Relaxed surfaces of LaIrIn4 (Cmcm)

Miller indices refer to the conventional cell with roughly a = 4.6 Å, b = 17.1 Å, c = 7.5 Å. A slab's termination, or an adsorbate's site, needn't be the most stable one. Unless it was free, the lattice is the bulk crystal's, which may come from another functional.

A (010) slab with In18La4 beyond the crystal's formula (34 In, 4 Ir and 8 La atoms), relaxed in r2SCAN:
46
Lattice="7.4258 0 0 0 9.0768 0 0 0 34.837" pbc="T T F"
In 5.569 9.069 8.729
In 4.02 2.28 10.021
In 7.118 2.28 10.019
In 4.019 6.783 10.018
In 7.12 6.783 10.016
La 1.858 9.073 11.118
La 1.855 4.53 11.176
In 5.57 4.532 11.383
In 5.568 9.067 11.829
In 7.377 6.824 13.15
In 3.763 2.242 13.155
In 7.374 2.242 13.153
In 3.76 6.824 13.151
In 1.857 4.53 14.376
In 1.857 9.074 14.378
La 5.569 4.53 15.192
La 5.569 0.003 15.28
In 0.377 2.273 16.34
In 3.336 2.273 16.341
In 0.371 6.801 16.321
In 3.342 6.801 16.322
Ir 1.856 4.538 17.02
Ir 1.856 9.075 17.024
Ir 5.57 2.27 17.817
Ir 5.57 6.81 17.813
In 4.084 0.007 18.515
In 7.055 0.007 18.516
In 4.09 4.535 18.496
In 7.049 4.535 18.497
La 1.857 2.278 19.645
La 1.857 6.805 19.557
In 5.569 2.278 20.461
In 5.569 6.81 20.459
In 0.052 4.566 21.684
In 3.663 4.565 21.682
In 0.049 9.06 21.687
In 3.666 9.061 21.686
In 1.857 6.817 23.008
In 1.856 2.275 23.454
La 5.57 2.277 23.661
La 5.568 6.811 23.719
In 0.306 0.024 24.821
In 3.407 0.024 24.819
In 0.308 4.527 24.818
In 3.406 4.527 24.816
In 1.856 6.816 26.108

A (010) slab with In8La2 beyond the crystal's formula (16 In, 2 Ir and 4 La atoms), relaxed in r2SCAN:
22
Lattice="4.5384 0 0 0 7.4258 0 0 0 30.4573" pbc="T T F"
In 0 4.068 7.807
In 0 7.071 7.807
La 2.269 1.856 8.965
In 2.269 5.569 9.309
In 0 3.826 10.92
In 0 7.312 10.92
In 2.269 1.856 12.181
La 2.269 5.569 13.069
In 0 0.372 14.134
In 0 3.341 14.134
Ir 2.269 1.856 14.834
Ir 0 5.569 15.624
In 2.269 4.085 16.323
In 2.269 7.054 16.323
La 0 1.856 17.388
In 0 5.569 18.276
In 2.269 0.113 19.537
In 2.269 3.599 19.537
In 0 1.856 21.148
La 0 5.569 21.492
In 2.269 0.355 22.651
In 2.269 3.358 22.651

A (010) slab with In10La2 beyond the crystal's formula (18 In, 2 Ir and 4 La atoms), relaxed in r2SCAN:
24
Lattice="4.5384 0 0 0 7.4258 0 0 0 31.843" pbc="T T F"
In 0 5.569 7.191
In 2.269 3.999 8.487
In 2.269 7.139 8.487
La 0 1.856 9.643
In 0 5.569 10.318
In 2.269 3.74 11.663
In 2.269 7.398 11.663
In 0 1.856 12.88
La 0 5.569 13.768
In 2.269 0.374 14.828
In 2.269 3.339 14.828
Ir 0 1.856 15.527
Ir 2.269 5.569 16.316
In 0 4.087 17.015
In 0 7.051 17.015
La 2.269 1.856 18.075
In 2.269 5.569 18.963
In 0 0.027 20.18
In 0 3.685 20.18
In 2.269 1.856 21.525
La 2.269 5.569 22.2
In 0 0.286 23.356
In 0 3.427 23.356
In 2.269 1.856 24.652

A (010) slab with In2 beyond the crystal's formula (18 In, 4 Ir and 4 La atoms), relaxed in r2SCAN:
26
Lattice="4.5384 0 0 0 7.4258 0 0 0 32.6472" pbc="T T F"
In 0 0.022 8.052
In 0 3.691 8.052
In 2.269 1.856 8.762
La 2.269 5.569 9.939
In 0 0.375 11.05
In 0 3.338 11.05
Ir 2.269 1.856 11.539
Ir 0 5.569 12.533
In 2.269 4.071 13.149
In 2.269 7.068 13.149
La 0 1.856 14.226
In 0 5.569 15.156
In 2.269 0 16.324
In 2.269 3.713 16.324
In 0 1.856 17.491
La 0 5.569 18.421
In 2.269 0.358 19.498
In 2.269 3.355 19.498
Ir 0 1.856 20.114
Ir 2.269 5.569 21.108
In 0 4.088 21.597
In 0 7.051 21.597
La 2.269 1.856 22.708
In 2.269 5.569 23.885
In 0 3.735 24.595
In 0 7.404 24.595

A (010) slab (32 In, 8 Ir and 8 La atoms), relaxed in r2SCAN:
48
Lattice="7.4258 0 0 0 9.0768 0 0 0 32.6472" pbc="T T F"
In 3.896 0 8.065
In 7.243 0 8.065
In 1.856 2.095 8.894
In 1.856 6.982 8.894
La 5.569 2.215 10.077
La 5.569 6.861 10.077
In 0.416 4.538 10.921
In 3.297 4.538 10.921
In 0.388 0 11.066
In 3.325 0 11.066
Ir 1.856 2.295 11.643
Ir 1.856 6.782 11.643
Ir 5.569 4.538 12.351
Ir 5.569 0 12.565
In 4.077 2.283 13.18
In 7.061 2.283 13.18
In 4.077 6.794 13.18
In 7.061 6.794 13.18
La 1.856 0 14.205
La 1.856 4.538 14.255
In 5.569 4.538 15.052
In 5.569 0 15.192
In 0 2.288 16.324
In 3.713 2.288 16.324
In 0 6.789 16.324
In 3.713 6.789 16.324
In 1.856 0 17.455
In 1.856 4.538 17.596
La 5.569 0 18.442
La 5.569 4.538 18.392
In 0.365 2.283 19.467
In 3.348 2.283 19.467
In 0.365 6.794 19.467
In 3.348 6.794 19.467
Ir 1.856 0 20.082
Ir 1.856 4.538 20.296
Ir 5.569 2.295 21.005
Ir 5.569 6.782 21.005
In 4.1 0 21.581
In 7.038 0 21.581
In 4.129 4.538 21.726
In 7.01 4.538 21.726
La 1.856 2.215 22.57
La 1.856 6.861 22.57
In 5.569 2.095 23.753
In 5.569 6.982 23.753
In 0.183 0 24.582
In 3.53 0 24.582

A (010) slab with In6 beyond the crystal's formula (22 In, 4 Ir and 4 La atoms), relaxed in r2SCAN:
30
Lattice="4.5384 0 0 0 14.8516 0 0 0 26.528" pbc="T T F"
In 0 12.869 7.442
In 2.269 11.392 9.023
In 2.269 14.701 9.154
In 2.269 3.598 9.264
In 2.269 7.613 9.276
In 0 9.533 9.87
In 0 1.728 9.99
La 0 5.542 11.095
La 0 13.034 11.259
In 2.269 10.761 12.124
In 2.269 0.373 12.19
In 2.269 3.416 12.284
In 2.269 7.741 12.276
Ir 0 9.269 12.583
Ir 0 1.893 12.733
Ir 2.269 12.958 13.795
Ir 2.269 5.583 13.945
In 0 11.436 14.244
In 0 7.111 14.252
In 0 14.478 14.338
In 0 4.091 14.404
La 2.269 1.818 15.269
La 2.269 9.31 15.433
In 2.269 13.124 16.538
In 2.269 5.319 16.658
In 0 7.238 17.252
In 0 11.254 17.264
In 0 0.15 17.374
In 0 3.459 17.505
In 2.269 1.982 19.086

A (010) slab with In2 beyond the crystal's formula (34 In, 8 Ir and 8 La atoms), relaxed in r2SCAN:
50
Lattice="4.5384 0 0 0 14.8516 0 0 0 32.6472" pbc="T T F"
In 0 3.582 7.998
In 0 11.209 8.063
In 0 14.796 8.117
In 2.269 1.757 8.849
In 2.269 9.447 8.864
La 2.269 5.42 9.951
La 2.269 13.043 10.052
In 0 7.846 10.87
In 0 3.28 11.024
In 0 0.346 11.107
In 0 10.794 11.088
Ir 2.269 1.828 11.636
Ir 2.269 9.317 11.561
Ir 0 5.613 12.374
Ir 0 12.978 12.605
In 2.269 4.104 13.128
In 2.269 7.093 13.077
In 2.269 11.481 13.21
In 2.269 14.472 13.236
La 0 1.879 14.193
La 0 9.243 14.267
In 0 5.608 15.043
In 0 12.971 15.22
In 2.269 0 16.324
In 2.269 3.795 16.286
In 2.269 7.426 16.324
In 2.269 11.057 16.361
In 0 1.88 17.427
In 0 9.244 17.604
La 0 5.609 18.38
La 0 12.973 18.455
In 2.269 0.379 19.412
In 2.269 3.37 19.437
In 2.269 10.748 19.519
In 2.269 7.758 19.571
Ir 0 1.874 20.042
Ir 0 9.238 20.273
Ir 2.269 13.024 21.012
Ir 2.269 5.534 21.086
In 0 14.505 21.541
In 0 4.057 21.559
In 0 11.572 21.623
In 0 7.006 21.777
La 2.269 1.809 22.595
La 2.269 9.432 22.696
In 2.269 5.404 23.784
In 2.269 13.094 23.798
In 0 0.055 24.53
In 0 3.643 24.584
In 0 11.27 24.649

A (010) slab with In4 beyond the crystal's formula (12 In, 2 Ir and 2 La atoms), relaxed in r2SCAN:
16
Lattice="4.5384 0 0 0 7.4258 0 0 0 26.528" pbc="T T F"
In 0 5.569 7.617
In 2.269 3.839 9.093
In 2.269 7.3 9.093
In 0 1.856 9.981
La 0 5.569 11.313
In 2.269 0.362 12.153
In 2.269 3.351 12.153
Ir 0 1.856 12.743
Ir 2.269 5.569 13.785
In 0 4.075 14.375
In 0 7.064 14.375
La 2.269 1.856 15.215
In 2.269 5.569 16.547
In 0 0.126 17.435
In 0 3.587 17.435
In 2.269 1.856 18.911

A (010) slab with In2IrLa beyond the crystal's formula (14 In, 4 Ir and 4 La atoms), relaxed in r2SCAN:
22
Lattice="4.5384 0 0 0 7.4258 0 0 0 30.2628" pbc="T T F"
In 0 1.856 7.819
La 0 5.569 8.974
In 2.269 0.417 9.748
In 2.269 3.296 9.748
Ir 0 1.856 10.611
Ir 2.269 5.569 11.198
In 0 4.096 12.025
In 0 7.042 12.025
La 2.269 1.856 13.02
In 2.269 5.569 13.895
In 0 0 15.131
In 0 3.713 15.131
In 2.269 1.856 16.367
La 2.269 5.569 17.243
In 0 0.383 18.237
In 0 3.329 18.237
Ir 2.269 1.856 19.064
Ir 0 5.569 19.652
In 2.269 4.13 20.515
In 2.269 7.009 20.515
La 0 1.856 21.289
In 0 5.569 22.444

A (010) slab with In6 beyond the crystal's formula (14 In, 2 Ir and 2 La atoms), relaxed in r2SCAN:
18
Lattice="4.5384 0 0 0 7.4258 0 0 0 28.4071" pbc="T T F"
In 0 1.856 8.122
In 0 5.569 8.463
In 2.269 3.741 9.857
In 2.269 7.397 9.857
In 0 1.856 11.155
La 0 5.569 12.15
In 2.269 0.38 13.09
In 2.269 3.332 13.09
Ir 0 1.856 13.826
Ir 2.269 5.569 14.581
In 0 4.093 15.317
In 0 7.045 15.317
La 2.269 1.856 16.257
In 2.269 5.569 17.252
In 0 0.029 18.55
In 0 3.684 18.55
In 2.269 1.856 19.944
In 2.269 5.569 20.285

A (010) slab with In2Ir2La2 beyond the crystal's formula (26 In, 8 Ir and 8 La atoms), relaxed in r2SCAN:
42
Lattice="4.5384 0 0 0 14.8516 0 0 0 30.2628" pbc="T T F"
In 0 9.255 7.883
La 0 12.911 9.038
La 0 5.629 9.058
In 2.269 0.453 9.733
In 2.269 3.257 9.735
In 2.269 10.696 9.75
In 2.269 7.841 9.778
Ir 0 1.853 10.432
Ir 0 9.275 10.703
Ir 2.269 5.531 11.204
Ir 2.269 13.013 11.16
In 0 4.019 12.007
In 0 14.523 11.982
In 0 7.006 12.072
In 0 11.553 12.057
La 2.269 9.295 13.02
La 2.269 1.836 13.074
In 2.269 5.533 13.901
In 2.269 13.03 13.862
In 0 0 15.131
In 0 3.655 15.118
In 0 7.426 15.131
In 0 11.197 15.145
In 2.269 1.822 16.401
In 2.269 9.318 16.361
La 2.269 5.557 17.243
La 2.269 13.016 17.188
In 0 3.299 18.206
In 0 7.845 18.191
In 0 0.329 18.28
In 0 10.832 18.256
Ir 2.269 1.839 19.103
Ir 2.269 9.32 19.059
Ir 0 5.576 19.56
Ir 0 12.999 19.831
In 2.269 4.156 20.513
In 2.269 7.011 20.485
In 2.269 11.595 20.528
In 2.269 14.399 20.53
La 0 1.941 21.225
La 0 9.223 21.204
In 0 5.597 22.38

A (010) slab with IrLa beyond the crystal's formula (12 In, 4 Ir and 4 La atoms), relaxed in r2SCAN:
20
Lattice="4.5384 0 0 0 7.4258 0 0 0 28.3836" pbc="T T F"
La 0 5.569 8.206
In 2.269 0.462 8.828
In 2.269 3.251 8.828
Ir 0 1.856 9.571
Ir 2.269 5.569 10.254
In 0 4.058 11.111
In 0 7.081 11.111
La 2.269 1.856 12.135
In 2.269 5.569 12.949
In 0 0 14.192
In 0 3.713 14.192
In 2.269 1.856 15.434
La 2.269 5.569 16.249
In 0 0.345 17.273
In 0 3.368 17.273
Ir 2.269 1.856 18.129
Ir 0 5.569 18.812
In 2.269 4.175 19.556
In 2.269 6.964 19.556
La 0 1.856 20.177

A (010) slab (16 In, 4 Ir and 4 La atoms), relaxed in RPBE:
24
Lattice="7.6199 0 0 0 9.1915 0 0 0 24.2602" pbc="T T F"
In 3.963 9.182 7.999
In 7.467 9.182 7.999
In 1.905 2.163 8.812
In 1.905 6.986 9.094
La 5.715 2.269 10.098
La 5.715 6.984 10.214
In 0.437 4.668 10.841
In 3.373 4.668 10.841
In 0.377 9.185 11.106
In 3.433 9.185 11.106
Ir 1.905 2.336 11.565
Ir 1.905 6.954 12.034
Ir 5.715 4.535 12.226
Ir 5.715 9.154 12.695
In 4.187 2.304 13.154
In 7.243 2.304 13.154
In 4.247 6.821 13.42
In 7.183 6.821 13.42
La 1.905 4.506 14.046
La 1.905 0.028 14.163
In 5.715 4.503 15.166
In 5.715 0.135 15.449
In 0.153 2.307 16.261
In 3.657 2.307 16.261

A (010) slab with N added as an adsorbate (16 In, 4 Ir, 4 La and 1 N atoms), relaxed in RPBE with the first 14 atoms held:
25
Lattice="7.6199 0 0 0 9.1915 0 0 0 24.2602" pbc="T T F"
In 3.963 9.182 6.749
In 7.467 9.182 6.749
In 1.905 2.163 7.562
In 1.905 6.986 7.844
La 5.715 2.269 8.848
La 5.715 6.984 8.964
In 0.437 4.668 9.591
In 3.373 4.668 9.591
In 0.377 9.185 9.856
In 3.433 9.185 9.856
Ir 1.905 2.336 10.315
Ir 1.905 6.954 10.784
Ir 5.715 4.535 10.976
Ir 5.715 9.154 11.445
In 4.132 2.296 11.935
In 7.254 2.307 11.893
In 7.038 6.801 11.952
In 4.232 6.829 12.197
La 1.84 4.653 12.979
N 1.273 6.856 13.034
La 1.791 9.052 13.116
In 5.447 4.425 13.906
In 5.381 0.131 14.185
In 7.488 2.249 14.989
In 3.485 2.312 15.179

A (010) slab with N added as an adsorbate (16 In, 4 Ir, 4 La and 1 N atoms), relaxed in RPBE with the first 14 atoms held:
25
Lattice="7.6199 0 0 0 9.1915 0 0 0 24.2602" pbc="T T F"
In 3.963 9.182 6.749
In 7.467 9.182 6.749
In 1.905 2.163 7.562
In 1.905 6.986 7.844
La 5.715 2.269 8.848
La 5.715 6.984 8.964
In 0.437 4.668 9.591
In 3.373 4.668 9.591
In 0.377 9.185 9.856
In 3.433 9.185 9.856
Ir 1.905 2.336 10.315
Ir 1.905 6.954 10.784
Ir 5.715 4.535 10.976
Ir 5.715 9.154 11.445
In 4.17 2.307 11.913
In 7.26 2.307 11.913
In 4.264 6.802 12.114
In 7.166 6.802 12.114
La 1.905 4.595 13.039
N 1.905 6.876 12.995
La 1.905 9.153 13.127
In 5.715 4.596 13.944
In 5.715 8.957 14.228
In 3.949 2.174 15.029
In 7.48 2.174 15.029

A (010) slab with N added as an adsorbate (16 In, 4 Ir, 4 La and 1 N atoms), relaxed in RPBE with the first 14 atoms held:
25
Lattice="7.6199 0 0 0 9.1915 0 0 0 24.2602" pbc="T T F"
In 3.963 9.182 6.749
In 7.467 9.182 6.749
In 1.905 2.163 7.562
In 1.905 6.986 7.844
La 5.715 2.269 8.848
La 5.715 6.984 8.964
In 0.437 4.668 9.591
In 3.373 4.668 9.591
In 0.377 9.185 9.856
In 3.433 9.185 9.856
Ir 1.905 2.336 10.315
Ir 1.905 6.954 10.784
Ir 5.715 4.535 10.976
Ir 5.715 9.154 11.445
In 4.241 2.31 11.847
In 7.19 2.312 11.868
In 7.226 6.796 12.143
In 4.205 6.803 12.153
La 1.913 4.245 13.039
La 1.903 0.265 13.092
In 5.742 4.613 13.943
In 5.78 8.995 14.209
N 1.937 2.256 14.294
In 4.025 2.22 15.207
In 7.508 2.249 15.325

A (112) slab with N added as an adsorbate (24 In, 6 Ir, 6 La and 1 N atoms), relaxed in RPBE with the first 21 atoms held:
37
Lattice="8.9212 0 0 -2.3675 11.7022 0 0 0 23.0836" pbc="T T F"
In 5.563 0.029 6.412
In 4.68 5.256 6.789
Ir 4.456 2.525 6.998
In 7.155 2.922 6.998
La 4.992 8.731 7.25
In -1.198 6.094 7.251
In 2.003 7.09 7.394
In -0.45 9.235 7.381
In 8.853 0.222 7.576
La 1.744 3.62 7.648
Ir 2.219 9.77 8.1
In 3.01 0.515 8.156
Ir 3.184 5.586 9.513
In 4.673 3.145 9.57
In 5.925 6.103 9.903
La 6.083 0.048 10.003
In 3.472 8.351 10.145
In 7.737 3.37 10.292
In 6.554 9.221 10.292
In 0.714 10.092 10.439
In 0.629 0.638 10.68
La 0.328 6.708 10.754
In 1.877 3.599 11.017
Ir 3.359 1.149 11.062
In 3.453 6.189 12.341
Ir 2.116 8.709 12.481
N 0.261 7.736 12.824
La 4.78 3.071 12.975
In 6.444 6.378 13.084
In 4.706 9.226 13.181
In 2.213 11.349 13.178
In 7.754 0.64 13.318
La -0.799 9.614 13.395
In -0.533 3.77 13.513
Ir 2.203 4.137 13.624
In 1.867 1.429 13.821
In 1.219 6.543 14.6

A (112) slab with N added as an adsorbate (24 In, 6 Ir, 6 La and 1 N atoms), relaxed in RPBE with the first 21 atoms held:
37
Lattice="8.9212 0 0 -2.3675 11.7022 0 0 0 23.0836" pbc="T T F"
In 5.563 0.029 6.412
In 4.68 5.256 6.789
Ir 4.456 2.525 6.998
In 7.155 2.922 6.998
La 4.992 8.731 7.25
In -1.198 6.094 7.251
In 2.003 7.09 7.394
In -0.45 9.235 7.381
In 8.853 0.222 7.576
La 1.744 3.62 7.648
Ir 2.219 9.77 8.1
In 3.01 0.515 8.156
Ir 3.184 5.586 9.513
In 4.673 3.145 9.57
In 5.925 6.103 9.903
La 6.083 0.048 10.003
In 3.472 8.351 10.145
In 7.737 3.37 10.292
In 6.554 9.221 10.292
In 0.714 10.092 10.439
In 0.629 0.638 10.68
La 0.341 6.719 10.796
Ir 3.364 1.153 11.042
In 1.88 3.607 11.026
In 3.53 6.212 12.303
Ir 2.172 8.755 12.528
La 4.85 3.112 12.946
N -0.484 7.307 12.913
In 6.541 6.143 13.096
In 2.193 11.399 13.176
In 7.766 0.619 13.292
In 4.72 9.218 13.27
La -0.756 9.447 13.413
Ir 2.216 4.217 13.612
In 1.915 1.478 13.748
In -0.463 3.689 13.725
In 1.334 6.728 14.406

A (112) slab with N added as an adsorbate (24 In, 6 Ir, 6 La and 1 N atoms), relaxed in RPBE with the first 21 atoms held:
37
Lattice="8.9212 0 0 -2.3675 11.7022 0 0 0 23.0836" pbc="T T F"
In 5.563 0.029 6.412
In 4.68 5.256 6.789
Ir 4.456 2.525 6.998
In 7.155 2.922 6.998
La 4.992 8.731 7.25
In -1.198 6.094 7.251
In 2.003 7.09 7.394
In -0.45 9.235 7.381
In 8.853 0.222 7.576
La 1.744 3.62 7.648
Ir 2.219 9.77 8.1
In 3.01 0.515 8.156
Ir 3.184 5.586 9.513
In 4.673 3.145 9.57
In 5.925 6.103 9.903
La 6.083 0.048 10.003
In 3.472 8.351 10.145
In 7.737 3.37 10.292
In 6.554 9.221 10.292
In 0.714 10.092 10.439
In 0.629 0.638 10.68
La 0.466 6.671 10.581
Ir 3.346 1.15 11.038
In 1.899 3.616 11.094
In 3.477 6.273 12.417
Ir 2.001 8.732 12.469
La 4.971 3.147 13.012
In 6.529 6.688 13.06
In 2.216 11.39 13.143
In 4.624 9.269 13.24
In 7.772 0.806 13.308
La -0.845 9.827 13.321
In -0.675 4.037 13.455
Ir 1.974 4.398 13.722
In 1.993 1.412 13.789
In 0.786 6.874 14.066
N 3.237 3.272 14.487

A (112) slab (24 In, 6 Ir and 6 La atoms), relaxed in RPBE with the first 21 atoms held:
36
Lattice="8.9212 0 0 -2.3675 11.7022 0 0 0 23.0836" pbc="T T F"
In 5.563 0.029 6.412
In 4.68 5.256 6.789
Ir 4.456 2.525 6.998
In 7.155 2.922 6.998
La 4.992 8.731 7.25
In -1.198 6.094 7.251
In 2.003 7.09 7.394
In -0.45 9.235 7.381
In 8.853 0.222 7.576
La 1.744 3.62 7.648
Ir 2.219 9.77 8.1
In 3.01 0.515 8.156
Ir 3.184 5.586 9.513
In 4.673 3.145 9.57
In 5.925 6.103 9.903
La 6.083 0.048 10.003
In 3.472 8.351 10.145
In 7.737 3.37 10.292
In 6.554 9.221 10.292
In 0.714 10.092 10.439
In 0.629 0.638 10.68
La 0.46 6.693 10.566
In 1.88 3.593 11.009
Ir 3.366 1.154 11.063
In 3.542 6.215 12.417
Ir 1.969 8.666 12.479
La 4.802 3.109 12.948
In 6.623 6.489 12.989
In 4.64 9.19 13.194
In 2.192 11.349 13.179
In 7.756 0.625 13.309
La -0.784 9.685 13.337
In -0.598 3.801 13.587
Ir 2.108 4.198 13.585
In 1.865 1.466 13.793
In 1.004 6.697 14.168
